Relaxed structures from a DFT study of NEt3 adsorbed on Si(100)-(2×1), with one OH and one H on each dimer, and every OH on the same side of the row

They can include metastable forms and reference structures, such as a clean host or a free molecule. Learned potentials proposed many of the starting structures, and made any amorphous part.

A slab (C6H39NO4Si56), relaxed in r2SCAN+rVV10 with the first 32 atoms held:
106
Lattice="10.8715 0 0 0 10.8715 0 0 0 32" pbc="T T F"
H 0.806 0.806 5.006
H 6.239 0.804 5
H 1.912 1.912 5.006
H 7.35 1.914 5
H 3.524 3.524 5.006
H 8.957 3.522 5
H 4.63 4.63 5.006
H 10.068 4.632 5
H 0.804 6.239 5
H 6.242 6.242 5.006
H 7.348 7.348 5.006
H 1.914 7.35 5
H 3.522 8.957 5
H 8.959 8.959 5.006
H 4.632 10.068 5
H 10.066 10.066 5.006
Si 0 0 5.928
Si 5.436 0 5.928
Si 2.718 2.718 5.928
Si 8.154 2.718 5.928
Si 0 5.436 5.928
Si 5.436 5.436 5.928
Si 2.718 8.154 5.928
Si 8.154 8.154 5.928
Si 4.077 1.359 7.287
Si 9.513 1.359 7.287
Si 1.359 4.077 7.287
Si 6.795 4.077 7.287
Si 4.077 6.795 7.287
Si 9.513 6.795 7.287
Si 1.359 9.513 7.287
Si 6.795 9.513 7.287
Si 8.133 0.025 8.644
Si 5.464 2.705 8.643
Si 10.846 2.739 8.643
Si 8.164 5.411 8.645
Si 2.698 5.461 8.645
Si 0.03 8.138 8.644
Si 5.411 8.175 8.645
Si 2.735 10.84 8.641
Si 1.349 1.344 9.914
Si 4.091 4.093 9.924
Si 6.774 6.782 9.93
Si 9.525 9.524 9.921
Si 6.802 1.369 10.078
Si 9.503 4.075 10.076
Si 1.369 6.804 10.082
Si 4.067 9.502 10.082
Si 2.751 2.682 11.191
Si 8.185 8.122 11.203
Si 10.865 0.011 11.275
Si 5.413 5.451 11.298
Si 5.436 0.001 11.449
Si 8.155 2.721 11.496
Si 0.006 5.432 11.45
Si 2.728 8.143 11.512
Si 1.456 3.981 12.618
Si 6.878 9.423 12.632
Si 4.02 1.42 12.716
Si 6.719 4.144 12.748
Si 9.453 6.847 12.719
Si 1.293 9.583 12.742
Si 9.579 1.31 12.788
Si 4.122 6.724 12.84
Si 2.221 0.514 13.933
Si 0.544 2.264 13.942
Si 4.92 3.215 13.947
Si 7.658 5.941 13.944
Si 5.983 7.691 13.947
Si 10.351 8.659 13.923
Si 8.614 10.339 13.915
Si 3.142 4.873 13.991
H 2.605 0.159 15.335
H 5.294 2.803 15.336
H 8.036 5.595 15.35
H 10.664 8.303 15.342
O 7.971 10.595 15.443
O 0.22 2.825 15.474
O 2.438 5.03 15.459
O 5.685 8.266 15.487
H 0.825 3.541 15.725
H 6.258 9.005 15.733
H 8.487 0.273 16.041
H 2.702 5.713 16.219
H 3.428 8.238 16.257
H 1.693 7.996 16.356
H 0.332 5.854 16.766
C 2.612 8.006 16.944
H 4.615 4.565 17.084
N 2.848 6.628 17.423
H 4.875 7.05 17.383
H 2.358 10.046 17.559
H 0.063 7.305 17.736
C 0.395 6.267 17.774
C 4.192 6.476 18.011
C 2.53 9.075 18.026
C 4.657 5.03 18.07
C 1.801 6.131 18.334
H 5.692 4.997 18.413
H 10.569 5.72 18.409
H 2.014 5.075 18.509
H 3.456 9.144 18.599
H 1.709 8.894 18.723
H 4.065 4.424 18.756
H 4.216 6.919 19.017
H 1.876 6.637 19.308

A slab (C6H39NO4Si56), relaxed in r2SCAN+rVV10 with the first 32 atoms held:
106
Lattice="10.8715 0 0 0 10.8715 0 0 0 32" pbc="T T F"
H 0.806 0.806 5.006
H 6.239 0.804 5
H 1.912 1.912 5.006
H 7.35 1.914 5
H 3.524 3.524 5.006
H 8.957 3.522 5
H 4.63 4.63 5.006
H 10.068 4.632 5
H 0.804 6.239 5
H 6.242 6.242 5.006
H 7.348 7.348 5.006
H 1.914 7.35 5
H 3.522 8.957 5
H 8.959 8.959 5.006
H 4.632 10.068 5
H 10.066 10.066 5.006
Si 0 0 5.928
Si 5.436 0 5.928
Si 2.718 2.718 5.928
Si 8.154 2.718 5.928
Si 0 5.436 5.928
Si 5.436 5.436 5.928
Si 2.718 8.154 5.928
Si 8.154 8.154 5.928
Si 4.077 1.359 7.287
Si 9.513 1.359 7.287
Si 1.359 4.077 7.287
Si 6.795 4.077 7.287
Si 4.077 6.795 7.287
Si 9.513 6.795 7.287
Si 1.359 9.513 7.287
Si 6.795 9.513 7.287
Si 8.133 0.025 8.643
Si 5.463 2.706 8.643
Si 10.847 2.738 8.643
Si 8.166 5.41 8.645
Si 2.699 5.461 8.645
Si 0.032 8.136 8.642
Si 5.41 8.174 8.645
Si 2.736 10.839 8.642
Si 1.35 1.344 9.916
Si 4.09 4.093 9.926
Si 6.774 6.779 9.929
Si 9.526 9.523 9.916
Si 6.799 1.367 10.075
Si 9.506 4.073 10.075
Si 1.373 6.805 10.082
Si 4.067 9.5 10.084
Si 2.748 2.685 11.195
Si 8.184 8.123 11.194
Si 10.869 0.002 11.272
Si 5.416 5.449 11.3
Si 0.01 5.432 11.447
Si 5.435 10.87 11.449
Si 8.154 2.718 11.491
Si 2.73 8.141 11.519
Si 1.455 3.985 12.629
Si 6.879 9.42 12.629
Si 4.016 1.416 12.713
Si 6.725 4.141 12.749
Si 9.455 6.85 12.704
Si 9.577 1.302 12.773
Si 4.13 6.722 12.847
Si 1.293 9.58 12.751
Si 2.216 0.519 13.939
Si 0.53 2.26 13.933
Si 4.928 3.201 13.945
Si 7.671 5.941 13.935
Si 10.349 8.651 13.927
Si 8.615 10.336 13.91
Si 3.157 4.863 13.994
Si 5.993 7.69 13.953
H 2.601 0.179 15.344
H 5.293 2.784 15.334
H 8.079 5.591 15.33
H 10.649 8.278 15.343
O 7.972 10.605 15.437
O 0.163 2.813 15.459
O 2.448 5.02 15.466
O 5.711 8.277 15.49
H 0.721 3.562 15.714
H 6.287 9.018 15.72
H 2.248 7.629 15.759
H 8.494 0.279 16.031
H 5.443 5.312 16.296
H 2.884 5.4 16.315
H 3.464 8.578 16.615
C 2.47 8.14 16.698
H 1.755 8.956 16.811
C 5.591 5.38 17.376
H 6.623 5.688 17.547
H 4.799 7.348 17.485
H 1.94 3.48 17.565
H 5.464 4.379 17.793
N 3.224 6.009 17.786
H 1.312 6.816 17.916
C 2.338 7.187 17.872
C 4.635 6.392 17.976
H 0.794 4.722 18.081
C 1.661 4.136 18.389
C 2.834 5.01 18.8
H 2.529 7.715 18.821
H 3.699 4.372 18.987
H 4.832 6.534 19.051
H 1.355 3.51 19.229
H 2.618 5.53 19.747

A slab (C6H39NO4Si56), relaxed in r2SCAN+rVV10 with the first 32 atoms held:
106
Lattice="10.8715 0 0 0 10.8715 0 0 0 32" pbc="T T F"
H 0.806 0.806 5.006
H 6.239 0.804 5
H 1.912 1.912 5.006
H 7.35 1.914 5
H 3.524 3.524 5.006
H 8.957 3.522 5
H 4.63 4.63 5.006
H 10.068 4.632 5
H 0.804 6.239 5
H 6.242 6.242 5.006
H 7.348 7.348 5.006
H 1.914 7.35 5
H 3.522 8.957 5
H 8.959 8.959 5.006
H 4.632 10.068 5
H 10.066 10.066 5.006
Si 0 0 5.928
Si 5.436 0 5.928
Si 2.718 2.718 5.928
Si 8.154 2.718 5.928
Si 0 5.436 5.928
Si 5.436 5.436 5.928
Si 2.718 8.154 5.928
Si 8.154 8.154 5.928
Si 4.077 1.359 7.287
Si 9.513 1.359 7.287
Si 1.359 4.077 7.287
Si 6.795 4.077 7.287
Si 4.077 6.795 7.287
Si 9.513 6.795 7.287
Si 1.359 9.513 7.287
Si 6.795 9.513 7.287
Si 8.132 0.026 8.644
Si 5.462 2.706 8.644
Si 10.846 2.74 8.643
Si 8.166 5.411 8.645
Si 2.697 5.461 8.646
Si 0.03 8.137 8.643
Si 5.412 8.173 8.645
Si 2.736 10.841 8.642
Si 1.35 1.347 9.914
Si 4.089 4.092 9.928
Si 6.778 6.782 9.931
Si 9.524 9.523 9.919
Si 6.8 1.371 10.078
Si 9.505 4.075 10.077
Si 1.367 6.804 10.083
Si 4.069 9.5 10.081
Si 2.743 2.688 11.2
Si 8.185 8.125 11.206
Si 10.868 0.008 11.268
Si 5.417 5.451 11.296
Si 5.437 10.87 11.448
Si 8.156 2.721 11.496
Si 0.003 5.434 11.456
Si 2.728 8.142 11.511
Si 1.448 3.987 12.638
Si 6.881 9.427 12.638
Si 4.013 1.412 12.71
Si 9.453 6.853 12.724
Si 1.292 9.584 12.738
Si 9.579 1.302 12.777
Si 6.726 4.15 12.75
Si 4.123 6.72 12.834
Si 2.217 0.513 13.939
Si 0.532 2.256 13.942
Si 4.926 3.201 13.931
Si 7.652 5.956 13.949
Si 5.966 7.705 13.949
Si 10.366 8.654 13.937
Si 8.623 10.336 13.922
Si 3.159 4.862 13.991
H 2.599 0.155 15.341
H 5.284 2.782 15.324
H 10.712 8.292 15.347
H 8.041 5.603 15.35
O 7.985 10.618 15.447
O 0.164 2.798 15.473
O 2.525 5.022 15.497
O 5.633 8.297 15.474
H 0.736 3.529 15.748
H 6.197 9.04 15.725
H 8.528 0.264 16.049
H 3.163 4.986 16.312
H 5.808 4.724 16.611
H 5.249 6.385 16.683
H 2.715 2.637 16.897
H 2.676 7.225 16.872
C 5.374 5.477 17.274
N 4.032 4.987 17.64
H 4.937 3.12 17.821
H 4.055 7.836 17.786
C 3.11 7.3 17.871
C 2.821 2.832 17.965
H 7.292 6.062 18.036
C 4.076 3.642 18.244
H 1.917 3.339 18.308
C 6.324 5.752 18.433
H 2.875 1.871 18.478
C 3.279 5.924 18.492
H 2.439 7.897 18.49
H 2.295 5.478 18.656
H 6.484 4.866 19.05
H 5.959 6.555 19.075
H 4.249 3.719 19.327
H 3.756 6.005 19.48

A slab (C6H39NO4Si56), relaxed in r2SCAN+rVV10 with the first 32 atoms held:
106
Lattice="10.8715 0 0 0 10.8715 0 0 0 32" pbc="T T F"
H 0.806 0.806 5.006
H 6.239 0.804 5
H 1.912 1.912 5.006
H 7.35 1.914 5
H 3.524 3.524 5.006
H 8.957 3.522 5
H 4.63 4.63 5.006
H 10.068 4.632 5
H 0.804 6.239 5
H 6.242 6.242 5.006
H 7.348 7.348 5.006
H 1.914 7.35 5
H 3.522 8.957 5
H 8.959 8.959 5.006
H 4.632 10.068 5
H 10.066 10.066 5.006
Si 0 0 5.928
Si 5.436 0 5.928
Si 2.718 2.718 5.928
Si 8.154 2.718 5.928
Si 0 5.436 5.928
Si 5.436 5.436 5.928
Si 2.718 8.154 5.928
Si 8.154 8.154 5.928
Si 4.077 1.359 7.287
Si 9.513 1.359 7.287
Si 1.359 4.077 7.287
Si 6.795 4.077 7.287
Si 4.077 6.795 7.287
Si 9.513 6.795 7.287
Si 1.359 9.513 7.287
Si 6.795 9.513 7.287
Si 8.133 0.026 8.644
Si 5.463 2.706 8.643
Si 10.845 2.739 8.644
Si 8.164 5.411 8.645
Si 2.697 5.463 8.644
Si 0.03 8.139 8.643
Si 5.41 8.175 8.646
Si 2.734 10.84 8.642
Si 1.347 1.343 9.915
Si 4.091 4.095 9.922
Si 6.774 6.782 9.93
Si 9.525 9.526 9.922
Si 6.801 1.369 10.077
Si 9.502 4.074 10.076
Si 1.369 6.807 10.082
Si 4.067 9.503 10.083
Si 2.749 2.685 11.188
Si 8.183 8.124 11.2
Si 10.866 0.009 11.279
Si 5.413 5.452 11.298
Si 5.436 0.002 11.449
Si 0.004 5.435 11.447
Si 8.153 2.721 11.498
Si 2.726 8.146 11.514
Si 1.452 3.984 12.614
Si 6.878 9.423 12.632
Si 4.016 1.422 12.71
Si 9.451 6.849 12.714
Si 9.577 1.309 12.789
Si 6.718 4.145 12.751
Si 4.123 6.727 12.84
Si 1.292 9.584 12.751
Si 2.22 0.522 13.935
Si 0.541 2.268 13.939
Si 4.915 3.214 13.945
Si 7.658 5.944 13.942
Si 10.352 8.651 13.931
Si 8.615 10.335 13.917
Si 3.139 4.876 13.984
Si 5.982 7.694 13.951
H 2.611 0.19 15.338
H 5.281 2.795 15.334
H 8.044 5.596 15.345
H 10.664 8.275 15.345
O 2.41 5.044 15.444
O 7.968 10.595 15.444
O 0.218 2.836 15.469
O 5.691 8.277 15.488
H 0.804 3.574 15.702
H 2.445 7.901 15.742
H 6.268 9.017 15.724
H 8.485 0.27 16.042
H 2.8 5.526 16.277
H 5.251 4.872 16.721
C 2.482 8.346 16.74
H 1.725 9.13 16.782
H 3.456 8.818 16.86
H 4.74 7.254 17.317
C 5.4 5.275 17.725
N 3.054 6.117 17.709
H 1.161 6.955 17.697
H 6.433 5.619 17.792
C 2.191 7.306 17.807
C 4.463 6.439 17.983
H 3.085 4.099 18.219
H 1.501 4.839 18.194
H 5.274 4.458 18.439
C 2.535 4.995 18.514
H 2.275 7.763 18.805
H 4.576 6.806 19.015
C 2.592 5.167 20.026
H 3.617 5.258 20.387
H 2.034 6.044 20.358
H 2.15 4.293 20.507

A slab (C6H39NO4Si56), relaxed in r2SCAN+rVV10 with the first 32 atoms held:
106
Lattice="10.8715 0 0 0 10.8715 0 0 0 32" pbc="T T F"
H 0.806 0.806 5.006
H 6.239 0.804 5
H 1.912 1.912 5.006
H 7.35 1.914 5
H 3.524 3.524 5.006
H 8.957 3.522 5
H 4.63 4.63 5.006
H 10.068 4.632 5
H 0.804 6.239 5
H 6.242 6.242 5.006
H 7.348 7.348 5.006
H 1.914 7.35 5
H 3.522 8.957 5
H 8.959 8.959 5.006
H 4.632 10.068 5
H 10.066 10.066 5.006
Si 0 0 5.928
Si 5.436 0 5.928
Si 2.718 2.718 5.928
Si 8.154 2.718 5.928
Si 0 5.436 5.928
Si 5.436 5.436 5.928
Si 2.718 8.154 5.928
Si 8.154 8.154 5.928
Si 4.077 1.359 7.287
Si 9.513 1.359 7.287
Si 1.359 4.077 7.287
Si 6.795 4.077 7.287
Si 4.077 6.795 7.287
Si 9.513 6.795 7.287
Si 1.359 9.513 7.287
Si 6.795 9.513 7.287
Si 8.13 0.022 8.643
Si 5.455 2.693 8.644
Si 10.849 2.742 8.643
Si 8.18 5.416 8.643
Si 2.695 5.459 8.643
Si 0.019 8.131 8.644
Si 5.415 8.177 8.644
Si 2.742 10.854 8.645
Si 1.36 1.366 9.924
Si 4.069 4.072 9.921
Si 6.802 6.801 9.921
Si 9.507 9.511 9.923
Si 6.792 1.355 10.08
Si 9.518 4.08 10.081
Si 1.359 6.795 10.079
Si 4.082 9.518 10.079
Si 5.457 5.414 11.219
Si 0.017 10.854 11.231
Si 2.715 2.719 11.259
Si 8.155 8.156 11.257
Si 8.16 2.71 11.466
Si 0.009 5.435 11.485
Si 2.723 8.157 11.468
Si 5.441 10.867 11.491
Si 9.592 1.274 12.696
Si 4.006 1.425 12.733
Si 6.735 4.131 12.717
Si 4.162 6.713 12.676
Si 9.453 6.866 12.728
Si 1.299 9.58 12.732
Si 1.428 4.013 12.761
Si 6.864 9.44 12.761
Si 4.937 3.219 13.933
Si 3.246 4.951 13.94
Si 7.662 5.923 13.921
Si 5.93 7.61 13.939
Si 10.378 8.657 13.946
Si 2.211 0.508 13.95
Si 0.477 2.206 13.956
Si 8.668 10.379 13.96
H 5.291 2.847 15.335
H 8.04 5.548 15.313
H 10.763 8.288 15.343
H 2.578 0.138 15.351
O 10.759 2.537 15.48
O 2.827 5.431 15.478
O 5.35 7.903 15.479
O 8.207 10.825 15.497
H 3.376 6.135 15.842
H 8.71 0.679 15.882
H 0.241 3.302 15.947
H 8.186 3.238 16.148
H 5.95 8.368 16.07
H 8.418 7.533 16.464
H 6.785 3.915 16.979
H 0.826 5.145 16.978
C 7.682 3.309 17.114
H 7.351 2.311 17.41
C 8.324 7.594 17.55
H 7.122 5.842 17.734
H 7.5 8.269 17.797
N 9.1 5.232 17.854
H 9.232 8.059 17.933
C 0.677 4.835 18.015
H 0.608 3.746 18.061
C 8.06 6.22 18.145
H 9.49 3.226 18.237
C 8.62 3.882 18.162
H 1.575 5.116 18.569
C 10.325 5.519 18.6
H 10.492 6.596 18.575
H 8.136 3.868 19.157
H 7.909 6.308 19.239
H 10.203 5.245 19.665
